Relaxed structures from a DFT study of a free-standing (101) film of 4 cation layers cut from anatase (I41/amd) TiO2; 2×1 cell, with 2 H2O taken up on each face per 39 Å² cell

They can include metastable forms, forms that only their symmetry keeps from distorting, and reference structures, such as a clean host or a free molecule. Many lattices were held, and may come from another functional. Learned potentials proposed many of the starting structures, and made any amorphous part.

A film (8 H, 36 O and 16 Ti atoms), relaxed in r2SCAN+rVV10:
60
Lattice="7.5494 0 0 1.8873 5.1251 0 0 0 29.8" pbc="T T F"
H 6.509 0.845 6.99
H 2.731 0.856 6.994
O 1.823 0.675 7.27
O 5.601 0.67 7.268
H 1.475 1.546 7.539
H 5.258 1.543 7.536
O 3.824 2.936 8.466
O 7.6 2.935 8.466
Ti 3.775 4.607 9.237
Ti 7.549 4.607 9.237
O 1.89 5.115 9.182
O 5.665 5.116 9.181
O 1.893 1.436 9.969
O 5.667 1.436 9.968
Ti 3.772 1.826 10.005
Ti 7.547 1.825 10.006
O 3.761 3.697 10.821
O 7.535 3.697 10.821
O 3.78 1.501 11.974
O 7.554 1.501 11.974
Ti 3.771 3.293 12.761
Ti 7.546 3.293 12.762
O 1.882 3.687 12.856
O 5.657 3.687 12.857
O 1.884 0.039 13.433
O 5.658 0.039 13.434
Ti 3.771 0.419 13.538
Ti 7.546 0.419 13.538
O 3.764 2.242 14.329
O 7.54 2.242 14.33
O 3.77 0.054 15.47
O 7.546 0.054 15.47
Ti 3.764 1.877 16.261
Ti 7.539 1.876 16.261
O 1.877 2.256 16.366
O 5.652 2.257 16.366
O 3.766 3.734 16.943
O 7.54 3.734 16.942
Ti 1.877 4.128 17.038
Ti 5.652 4.128 17.038
O 3.757 0.795 17.825
O 7.531 0.795 17.825
O 1.886 3.724 18.978
O 5.662 3.724 18.978
Ti 3.762 0.472 19.794
Ti 7.537 0.471 19.794
O 1.867 0.861 19.83
O 5.642 0.861 19.832
O 3.757 2.307 20.617
O 7.531 2.306 20.619
Ti 1.872 2.814 20.562
Ti 5.647 2.815 20.562
O 1.823 4.486 21.334
O 5.596 4.486 21.333
H 2.288 0.752 22.261
H 6.055 0.754 22.263
O 1.939 1.622 22.53
O 5.71 1.626 22.531
H 1.032 1.44 22.808
H 4.803 1.449 22.81

A film (8 H, 36 O and 16 Ti atoms), relaxed in r2SCAN+rVV10:
60
Lattice="7.5494 0 0 1.8873 5.1251 0 0 0 30.1" pbc="T T F"
H 1.651 0.132 6.99
H 4.196 0.327 7.453
O 5.165 0.462 7.576
O 2.31 0.264 7.678
H 5.254 1.422 7.68
H 2.888 2.585 8.179
O 3.629 2.875 8.729
O 7.534 3.016 8.771
O 7.522 0.065 9.417
Ti 7.562 4.668 9.535
Ti 3.802 4.801 9.45
O 5.647 5.066 9.791
O 5.637 1.538 10.21
O 1.853 1.438 10.265
Ti 7.509 1.902 10.261
Ti 3.763 1.817 10.463
O 3.72 3.665 11.091
O 7.624 3.733 11.124
O 3.765 1.52 12.306
O 7.5 1.537 12.264
Ti 7.531 3.334 13.045
Ti 3.755 3.385 13.011
O 5.65 3.741 13.137
O 1.873 3.732 13.18
O 1.873 0.091 13.723
O 5.644 0.077 13.757
Ti 7.524 0.474 13.835
Ti 3.768 0.453 13.91
O 3.773 2.292 14.63
O 7.531 2.289 14.625
O 3.75 0.108 15.787
O 7.548 0.116 15.779
Ti 3.764 1.963 16.546
Ti 7.538 1.94 16.559
O 1.874 2.328 16.668
O 5.652 2.323 16.676
O 7.538 3.803 17.248
O 3.765 3.795 17.262
Ti 1.872 4.198 17.348
Ti 5.654 4.19 17.378
O 3.758 0.863 18.131
O 7.53 0.866 18.131
O 1.88 3.8 19.292
O 5.668 3.797 19.295
Ti 7.537 0.548 20.102
Ti 3.766 0.56 20.092
O 1.867 0.942 20.135
O 5.644 0.94 20.142
O 3.76 2.386 20.926
O 7.533 2.383 20.942
Ti 1.873 2.892 20.878
Ti 5.652 2.898 20.89
O 1.825 4.565 21.645
O 5.593 4.571 21.644
H 2.321 0.816 22.556
H 6.059 0.834 22.574
O 1.956 1.679 22.834
O 5.701 1.701 22.843
H 1.052 1.476 23.109
H 4.792 1.512 23.11

A film (8 H, 36 O and 16 Ti atoms), relaxed in r2SCAN+rVV10:
60
Lattice="7.5494 0 0 1.8873 5.1251 0 0 0 30.2" pbc="T T F"
H 2.759 0.797 6.986
H 6.496 0.871 7.003
O 1.849 0.623 7.259
O 5.593 0.66 7.271
H 1.507 1.496 7.528
H 5.218 1.518 7.55
O 3.846 2.889 8.467
O 7.609 2.897 8.46
Ti 3.789 4.56 9.228
Ti 7.561 4.571 9.219
O 1.903 5.078 9.168
O 5.679 5.075 9.182
O 1.906 1.396 9.962
O 5.682 1.394 9.974
Ti 3.786 1.781 10.022
Ti 7.562 1.782 10.002
O 3.771 3.662 10.818
O 7.55 3.663 10.811
O 3.788 1.471 11.982
O 7.576 1.474 11.973
Ti 7.556 3.282 12.732
Ti 3.791 3.255 12.76
O 1.898 3.668 12.85
O 5.672 3.661 12.857
O 5.673 0.015 13.424
O 1.901 0.009 13.452
Ti 7.566 0.384 13.534
Ti 3.784 0.389 13.581
O 3.777 2.222 14.33
O 7.554 2.233 14.321
O 3.814 0.049 15.495
O 7.542 0.05 15.469
Ti 7.538 1.91 16.205
Ti 3.794 1.846 16.27
O 1.891 2.257 16.363
O 5.67 2.259 16.38
O 3.786 3.742 16.906
O 7.559 3.718 16.998
Ti 1.916 4.097 17.022
Ti 5.661 4.117 17.143
O 7.535 0.807 17.797
O 3.761 0.817 17.851
O 2.029 3.78 18.993
O 5.581 3.759 19.021
Ti 7.467 0.592 19.65
Ti 3.759 0.404 19.849
O 5.63 0.835 19.854
O 1.881 0.905 19.881
O 7.535 2.403 20.277
Ti 1.922 2.73 20.486
O 3.761 2.304 20.735
Ti 5.655 2.766 20.758
O 1.793 4.554 21.347
O 5.609 4.487 21.373
H 8.668 4.851 21.975
O 6.213 1.974 22.441
O 1.403 2.006 22.507
H 1.672 1.078 22.551
H 7.956 1.995 22.577
H 5.697 2.224 23.214

A film (8 H, 36 O and 16 Ti atoms), relaxed in r2SCAN+rVV10:
60
Lattice="7.5494 0 0 1.8873 5.1251 0 0 0 30.5" pbc="T T F"
H 5.472 0.05 6.979
H 0.429 0.266 7.448
O 1.4 0.405 7.565
O 6.121 0.199 7.674
H 1.484 1.365 7.671
H 6.688 2.524 8.178
O 7.43 2.814 8.726
O 3.785 2.957 8.76
O 3.772 0.008 9.401
Ti 7.607 4.737 9.447
Ti 3.814 4.613 9.512
O 1.9 5.006 9.788
O 1.889 1.478 10.204
Ti 3.76 1.84 10.25
O 5.652 1.376 10.258
Ti 7.564 1.754 10.47
O 7.52 3.608 11.085
O 3.877 3.68 11.109
O 3.757 1.491 12.257
O 7.561 1.468 12.307
Ti 3.779 3.302 13.01
Ti 7.564 3.33 13.008
O 1.902 3.694 13.128
O 5.674 3.693 13.166
O 1.896 0.032 13.742
O 5.676 0.038 13.738
Ti 3.778 0.418 13.824
Ti 7.567 0.404 13.941
O 7.571 2.248 14.622
O 3.782 2.26 14.611
O 0.029 0.079 15.803
O 3.776 0.092 15.772
Ti 7.575 1.915 16.549
Ti 3.767 1.953 16.497
O 1.902 2.303 16.679
O 5.669 2.309 16.653
O 7.565 3.781 17.215
O 3.788 3.765 17.302
Ti 5.689 4.146 17.322
Ti 1.893 4.162 17.469
O 3.768 0.858 18.097
O 7.541 0.862 18.146
O 1.811 3.808 19.328
O 5.807 3.834 19.296
Ti 3.699 0.648 19.949
Ti 7.541 0.468 20.144
O 1.862 0.892 20.153
O 5.662 0.963 20.181
O 3.766 2.459 20.586
Ti 5.7 2.787 20.789
O 7.542 2.359 21.038
Ti 1.887 2.825 21.07
O 5.574 4.611 21.649
O 1.842 4.547 21.672
H 4.899 4.912 22.275
O 2.442 2.026 22.749
O 5.19 2.059 22.813
H 5.459 1.13 22.852
H 4.194 2.045 22.885
H 1.918 2.26 23.521

A film (8 H, 36 O and 16 Ti atoms), relaxed in r2SCAN+rVV10:
60
Lattice="7.5494 0 0 1.8873 5.1251 0 0 0 30.4" pbc="T T F"
H 5.448 0.033 6.978
H 0.416 0.236 7.442
O 1.388 0.368 7.558
O 6.101 0.173 7.669
H 1.481 1.328 7.658
H 6.666 2.494 8.174
O 7.41 2.784 8.72
O 3.771 2.922 8.76
Ti 7.589 4.71 9.443
O 5.643 5.102 9.401
Ti 3.798 4.576 9.507
O 1.885 4.976 9.78
O 1.872 1.449 10.198
O 5.637 1.345 10.258
Ti 3.744 1.805 10.257
Ti 7.551 1.727 10.457
O 3.861 3.649 11.107
O 7.506 3.577 11.08
O 7.547 1.436 12.299
O 3.734 1.458 12.257
Ti 3.764 3.258 13.004
Ti 7.545 3.304 13.004
O 1.888 3.661 13.126
O 5.658 3.658 13.164
O 1.878 0 13.746
O 5.66 0.006 13.724
Ti 3.759 0.375 13.849
Ti 7.555 0.378 13.911
O 3.784 2.225 14.608
O 7.555 2.217 14.619
O 7.537 0.049 15.791
O 3.766 0.057 15.78
Ti 3.766 1.897 16.487
Ti 7.562 1.899 16.549
O 1.893 2.275 16.652
O 5.66 2.269 16.674
O 7.55 3.74 17.235
O 3.771 3.738 17.272
Ti 1.895 4.142 17.393
Ti 5.663 4.095 17.394
O 3.774 0.838 18.099
O 7.586 0.816 18.141
O 1.798 3.75 19.291
O 5.702 3.823 19.319
Ti 3.77 0.548 19.942
Ti 7.576 0.47 20.141
O 5.683 0.931 20.141
O 1.899 0.826 20.2
O 3.774 2.424 20.618
Ti 1.861 2.824 20.891
O 7.565 2.299 20.997
Ti 5.619 2.691 20.956
O 1.888 4.479 21.638
O 5.797 4.617 21.679
H 6.541 4.907 22.226
H 2.29 0.948 22.741
O 5.219 2.105 22.73
O 2.383 1.908 22.842
H 3.355 2.04 22.957
H 5.871 2.25 23.422

A film (8 H, 36 O and 16 Ti atoms), relaxed in r2SCAN+rVV10:
60
Lattice="7.5494 0 0 1.8873 5.1251 0 0 0 30.6" pbc="T T F"
H 5.634 0.046 6.987
H 3.383 0.272 7.622
H 2.114 1.187 7.642
O 2.385 0.26 7.69
O 5.116 0.289 7.76
H 4.556 2.535 8.227
O 7.614 2.9 8.832
O 3.882 2.835 8.853
Ti 7.569 4.617 9.442
O 1.912 5.086 9.46
Ti 3.747 4.665 9.705
O 5.687 4.987 9.923
O 1.903 1.357 10.323
O 5.706 1.431 10.349
Ti 7.575 1.862 10.367
Ti 3.871 1.669 10.548
O 3.637 3.614 11.202
O 7.644 3.635 11.18
O 3.807 1.468 12.403
O 7.57 1.456 12.36
Ti 7.563 3.268 13.062
Ti 3.749 3.32 13.151
O 5.664 3.689 13.195
O 1.885 3.656 13.298
O 1.892 0.02 13.827
O 5.666 0.012 13.842
Ti 3.802 0.355 13.989
Ti 7.537 0.425 13.97
O 3.792 2.241 14.723
O 7.513 2.231 14.707
O 0.036 0.07 15.893
O 3.758 0.059 15.876
Ti 3.748 1.945 16.611
Ti 7.561 1.875 16.63
O 1.883 2.288 16.758
O 5.657 2.28 16.774
O 7.552 3.77 17.302
O 3.773 3.737 17.405
Ti 5.688 4.106 17.449
Ti 1.874 4.157 17.538
O 3.741 0.832 18.197
O 7.528 0.845 18.24
O 1.792 3.79 19.419
O 5.799 3.811 19.398
Ti 3.676 0.631 20.052
Ti 7.522 0.438 20.233
O 1.842 0.869 20.252
O 5.645 0.942 20.277
O 3.748 2.438 20.677
Ti 5.688 2.759 20.895
O 7.523 2.339 21.14
Ti 1.867 2.808 21.159
O 5.554 4.59 21.747
O 1.821 4.525 21.768
H 4.878 4.89 22.372
O 2.432 2.009 22.839
O 5.164 2.038 22.91
H 5.435 1.111 22.958
H 4.166 2.026 22.977
H 1.914 2.253 23.613
